Relaxed crystal structures

Ba3Y2P4 (I4/mmm), relaxed in r2SCAN:
{"group": "I4/mmm", "cell": {"a": 4.011, "c": 33.193}, "sites": [["Ba", "2a", 0, 0, 0], ["Ba", "4e", 0, 0, 0.1053], ["Y", "4e", 0, 0, 0.2885], ["P", "4e", 0, 0, 0.2044], ["P", "4e", 0, 0, 0.4376]]}

Ba3Y2P4 (Pnnm), relaxed in r2SCAN:
{"group": "Pnnm", "cell": {"a": 7.224, "b": 17.891, "c": 4.594}, "sites": [["Ba", "2c", 0.5, 0, 0.5], ["Ba", "4g", 0.2699, 0.1955, 0.5], ["Y", "4g", 0.1323, 0.9137, 0], ["P", "4g", 0.2344, 0.0638, 0], ["P", "4g", 0.2335, 0.8352, 0.5]]}

Ba3Y2P4 (C2/c), relaxed in r2SCAN:
{"group": "C2/c", "cell": {"a": 14.271, "b": 11.364, "c": 7.433, "beta": 90.64}, "sites": [["Ba", "8f", 0.1157, 0.132, 0.5437], ["Ba", "4e", 0, 0.393, 0.25], ["Y", "8f", 0.2013, 0.3781, 0.9095], ["P", "8f", 0.1135, 0.1708, 0.028], ["P", "8f", 0.1572, 0.4147, 0.5624]]}

Ba3Y2P4 (R3), relaxed in r2SCAN:
{"group": "R3", "cell": {"a": 12.856, "c": 16.883}, "sites": [["Ba", "3a", 0, 0, 0.305], ["Ba", "3a", 0, 0, 0.5566], ["Ba", "3a", 0, 0, 0.8094], ["Y", "9b", 0.1048, 0.737, 0.3101], ["Ba", "9b", 0.947, 0.4051, 0.2222], ["Y", "9b", 0.7943, 0.0664, 0.1394], ["Ba", "9b", 0.6215, 0.7339, 0.0528], ["P", "9b", 0.1561, 0.9311, 0.2042], ["P", "9b", 0.1415, 0.9199, 0.7015], ["P", "9b", 0.864, 0.5856, 0.2706], ["P", "9b", 0.8539, 0.5647, 0.7776]]}

Ba3Y2P4 (Cmcm), relaxed in r2SCAN:
{"group": "Cmcm", "cell": {"a": 4.2, "b": 13.843, "c": 19.638}, "sites": [["Ba", "4c", 0, 0.1661, 0.25], ["Ba", "8f", 0, 0.9094, 0.1454], ["Y", "8f", 0, 0.6413, 0.0304], ["P", "4a", 0, 0, 0], ["P", "8f", 0, 0.2506, 0.0903], ["P", "4c", 0, 0.5058, 0.25]]}

Ba3Y2P4 (R32), relaxed in r2SCAN:
{"group": "R32", "cell": {"a": 8.232, "c": 105.937}, "sites": [["Y", "3a", 0, 0, 0], ["Y", "9d", 0.4999, 0, 0], ["P", "6c", "1/3", "2/3", 0.0152], ["P", "18f", 0.833, 0.6653, 0.0153], ["Y", "6c", "2/3", "1/3", 0.0306], ["Y", "18f", 0.1637, 0.3283, 0.0304], ["P", "6c", 0, 0, 0.0455], ["P", "18f", 0.5021, -0.0031, 0.0458], ["Y", "6c", "1/3", "2/3", 0.0582], ["Ba", "18f", 0.8216, 0.6649, 0.0645], ["P", "6c", "1/3", "2/3", 0.0838], ["P", "6c", "2/3", "1/3", 0.0841], ["Ba", "18f", 0.3867, 0.3705, 0.1014], ["P", "6c", 0, 0, 0.1114], ["P", "6c", "2/3", "1/3", 0.123], ["Ba", "18f", 0.2904, 0.0039, 0.1337], ["P", "6c", "1/3", "2/3", 0.145], ["P", "6c", 0, 0, 0.1549], ["Ba", "9e", 0.7072, 0, 0.5]]}

Ba3Y2P4 (C2/m), relaxed in r2SCAN:
{"group": "C2/m", "cell": {"a": 13.508, "b": 4.273, "c": 75.286, "beta": 92.79}, "sites": [["P", "2a", 0, 0, 0], ["P", "4i", 0.7352, 0, 0.0224], ["P", "4i", 0.4704, 0, 0.0448], ["P", "4i", 0.2054, 0, 0.0671], ["P", "4i", 0.9406, 0, 0.0895], ["P", "4i", 0.6767, 0, 0.1122], ["P", "4i", 0.4097, 0, 0.1339], ["P", "4i", 0.1454, 0, 0.1568], ["P", "4i", 0.8997, 0, 0.18], ["Y", "4i", 0.3676, 0, 0.0112], ["Y", "4i", 0.1027, 0, 0.0335], ["Y", "4i", 0.8379, 0, 0.0559], ["Y", "4i", 0.5733, 0, 0.0783], ["Y", "4i", 0.3074, 0, 0.1006], ["Y", "4i", 0.0438, 0, 0.1228], ["Y", "4i", 0.778, 0, 0.1463], ["Y", "4i", 0.5078, 0, 0.1659], ["Ba", "4i", 0.2472, 0, 0.195], ["P", "4i", 0.666, 0, 0.2242], ["Ba", "4i", 0.9983, 0, 0.221], ["Ba", "4i", 0.2716, 0, 0.2515], ["P", "4i", 0.9296, 0, 0.261], ["Ba", "4i", 0.5851, 0, 0.2713], ["P", "4i", 0.1876, 0, 0.3003], ["Ba", "4i", 0.8576, 0, 0.3008], ["Ba", "4i", 0.6039, 0, 0.3288], ["P", "4i", 0.955, 0, 0.3407], ["Ba", "4i", 0.305, 0, 0.352], ["P", "4i", 0.7221, 0, 0.3808], ["Ba", "4i", 0.0519, 0, 0.3804], ["Ba", "4i", 0.3219, 0, 0.4092], ["P", "4i", 0.9781, 0, 0.4203], ["Ba", "4i", 0.634, 0, 0.4315], ["P", "4i", 0.2337, 0, 0.4601], ["Ba", "4i", 0.9038, 0, 0.4602], ["Ba", "4i", 0.6498, 0, 0.4887], ["P", "2c", 0, 0, 0.5]]}

Ba3Y2P4 (P-1), relaxed in r2SCAN:
{"group": "P-1", "cell": {"a": 8.062, "b": 8.1, "c": 36.062, "alpha": 85.89, "beta": 86.84, "gamma": 90.11}, "sites": [["Ba", "2i", 0.8589, 0.6632, 0.0354], ["Ba", "2i", 0.6234, 0.1634, 0.0354], ["Ba", "2i", 0.2682, 0.4936, 0.0846], ["Ba", "2i", 0.1898, -0.0064, 0.0843], ["Ba", "2i", 0.8289, 0.3263, 0.1359], ["Ba", "2i", 0.6037, 0.8265, 0.1358], ["Ba", "2i", 0.3206, 0.1565, 0.2054], ["Ba", "2i", 0.0774, 0.6569, 0.2054], ["Ba", "2i", 0.7242, -0.0154, 0.2664], ["Ba", "2i", 0.6444, 0.4845, 0.2661], ["Ba", "2i", 0.2877, 0.8267, 0.3001], ["Ba", "2i", 0.0659, 0.3283, 0.3], ["Y", "2i", 0.4103, 0.1684, 0.3745], ["Y", "2i", 0.8987, 0.1564, 0.3885], ["Y", "2i", 0.4059, 0.6565, 0.3888], ["Y", "2i", 0.902, 0.6688, 0.3744], ["Y", "2i", 0.1344, 0.3873, 0.4615], ["Y", "2i", 0.636, 0.3879, 0.4586], ["Y", "2i", 0.1356, 0.8882, 0.4592], ["Y", "2i", 0.6338, 0.8869, 0.4612], ["P", "2i", 0.9844, 0.2842, 0.0481], ["P", "2i", 0.4918, 0.7841, 0.0481], ["P", "2i", 0.9713, 0.7024, 0.122], ["P", "2i", 0.4679, 0.2022, 0.1221], ["P", "2i", 0.454, 0.7711, 0.2199], ["P", "2i", 0.9369, 0.2713, 0.22], ["P", "2i", 0.4115, 0.1919, 0.2933], ["P", "2i", 0.9435, 0.6924, 0.2933], ["P", "2i", 0.1549, 0.416, 0.3815], ["P", "2i", 0.659, 0.4134, 0.378], ["P", "2i", 0.1537, 0.9167, 0.381], ["P", "2i", 0.651, 0.913, 0.378], ["P", "2i", 0.3858, 0.1385, 0.4599], ["P", "2i", 0.8834, 0.1365, 0.4621], ["P", "2i", 0.3851, 0.6364, 0.4624], ["P", "2i", 0.8846, 0.6386, 0.4596]]}

Ba3Y2P4 (P21/m), relaxed in r2SCAN:
{"group": "P2_1/m", "cell": {"a": 13.051, "b": 4.259, "c": 38.964, "beta": 87.69}, "sites": [["Ba", "2e", 0.9418, 0.25, 0.2024], ["Ba", "2e", 0.5285, 0.25, 0.7943], ["Ba", "2e", 0.2296, 0.25, 0.2539], ["Ba", "2e", 0.2954, 0.25, 0.7382], ["Ba", "2e", 0.9888, 0.25, 0.3033], ["Ba", "2e", 0.6043, 0.25, 0.6766], ["Ba", "2e", 0.6524, 0.25, 0.3505], ["Ba", "2e", 0.9352, 0.25, 0.6212], ["Ba", "2e", 0.3403, 0.25, 0.4129], ["Ba", "2e", 0.179, 0.25, 0.5754], ["Ba", "2e", 0.5562, 0.25, 0.4626], ["Ba", "2e", 0.8683, 0.25, 0.5154], ["Y", "2e", 0.8847, 0.25, 0.021], ["Y", "2e", 0.6172, 0.25, 0.9776], ["Y", "2e", 0.1501, 0.25, 0.0663], ["Y", "2e", 0.3511, 0.25, 0.9363], ["Y", "2e", 0.4155, 0.25, 0.1102], ["Y", "2e", 0.0824, 0.25, 0.8904], ["Y", "2e", 0.6828, 0.25, 0.147], ["Y", "2e", 0.8107, 0.25, 0.8458], ["P", "2e", 0.249, 0.25, 0.0009], ["P", "2e", 0.5163, 0.25, 0.0435], ["P", "2e", 0.9855, 0.25, 0.9556], ["P", "2e", 0.7864, 0.25, 0.0863], ["P", "2e", 0.7194, 0.25, 0.9117], ["P", "2e", 0.0503, 0.25, 0.1319], ["P", "2e", 0.4517, 0.25, 0.8714], ["P", "2e", 0.3143, 0.25, 0.1768], ["P", "2e", 0.2251, 0.25, 0.8194], ["P", "2e", 0.5282, 0.25, 0.2723], ["P", "2e", 0.9338, 0.25, 0.7565], ["P", "2e", 0.2167, 0.25, 0.3425], ["P", "2e", 0.1663, 0.25, 0.6613], ["P", "2e", -0.0082, 0.25, 0.4402], ["P", "2e", 0.481, 0.25, 0.6016], ["P", "2e", 0.3131, 0.25, 0.4972]]}

Ba3Y2P4 (R-3), relaxed in r2SCAN:
{"group": "R-3", "cell": {"a": 8.168, "c": 127.587}, "sites": [["P", "3a", 0, 0, 0], ["P", "9e", 0.5, 0, 0], ["Y", "6c", "1/3", "2/3", 0.0128], ["Y", "18f", 0.8331, 0.6664, 0.0128], ["P", "6c", "2/3", "1/3", 0.0254], ["P", "18f", 0.1676, 0.3346, 0.0253], ["Y", "6c", 0, 0, 0.0381], ["Y", "18f", 0.4999, 0.0022, 0.0385], ["P", "6c", "1/3", "2/3", 0.051], ["P", "18f", 0.839, 0.6686, 0.0505], ["Ba", "18f", 0.1489, 0.3223, 0.0653], ["P", "6c", 0, 0, 0.0872], ["Ba", "18f", 0.663, 0.0267, 0.0964], ["P", "6c", "1/3", "2/3", 0.1073], ["P", "6c", "2/3", "1/3", 0.113], ["Ba", "18f", 0.6302, 0.6655, 0.1245], ["P", "6c", 0, 0, 0.1352], ["P", "6c", "1/3", "2/3", 0.142], ["Ba", "18f", 0.705, -0.0031, 0.1527], ["P", "6c", "2/3", "1/3", 0.1628]]}

Ba3Y2P4 (P21/m), relaxed in r2SCAN:
{"group": "P2_1/m", "cell": {"a": 13.298, "b": 4.257, "c": 19.213, "beta": 87.87}, "sites": [["Ba", "2e", 0.4088, 0.25, 0.2292], ["Ba", "2e", 0.0622, 0.25, 0.7623], ["Ba", "2e", 0.7048, 0.25, 0.3369], ["Ba", "2e", 0.8312, 0.25, 0.655], ["Ba", "2e", 0.4598, 0.25, 0.4234], ["Ba", "2e", 0.1285, 0.25, 0.5243], ["Y", "2e", 0.882, 0.25, 0.0508], ["Y", "2e", 0.6155, 0.25, 0.9576], ["Y", "2e", 0.1528, 0.25, 0.1159], ["Y", "2e", 0.3484, 0.25, 0.8568], ["P", "2e", 0.2566, 0.25, -0.0071], ["P", "2e", 0.5183, 0.25, 0.0886], ["P", "2e", 0.9826, 0.25, 0.9169], ["P", "2e", 0.7821, 0.25, 0.182], ["P", "2e", 0.7525, 0.25, 0.8173], ["P", "2e", -0.0049, 0.25, 0.3715], ["P", "2e", 0.4503, 0.25, 0.6996], ["P", "2e", 0.6943, 0.25, 0.5137]]}

Ba3Y2P4 (C2/c), relaxed in r2SCAN:
{"group": "C2/c", "cell": {"a": 9.27, "b": 12.285, "c": 9.361, "beta": 99.05}, "sites": [["Ba", "4e", 0, 0.0058, 0.25], ["Ba", "8f", 0.2132, 0.3037, 0.3303], ["Y", "8f", 0.135, 0.3902, 0.9303], ["P", "8f", 0.0598, 0.1869, 0.0145], ["P", "8f", 0.1618, 0.4541, 0.6458]]}

Ca3Y2P4 (C2/c), relaxed in r2SCAN:
{"group": "C2/c", "cell": {"a": 8.671, "b": 11.401, "c": 9.495, "beta": 103.8}, "sites": [["Ca", "4e", 0, 0.0019, 0.25], ["Ca", "8f", 0.2101, 0.2795, 0.322], ["Y", "8f", 0.1414, 0.3945, 0.94], ["P", "8f", 0.0315, 0.1856, 0.0232], ["P", "8f", 0.1718, 0.4729, 0.6744]]}

Ca3Y2P4 (Cmcm), relaxed in r2SCAN:
{"group": "Cmcm", "cell": {"a": 4.031, "b": 13.513, "c": 16.819}, "sites": [["Ca", "4c", 0, 0.1568, 0.25], ["Ca", "8f", 0, 0.9078, 0.149], ["Y", "8f", 0, 0.6385, 0.0443], ["P", "4a", 0, 0, 0], ["P", "8f", 0, 0.2637, 0.1036], ["P", "4c", 0, 0.5129, 0.25]]}
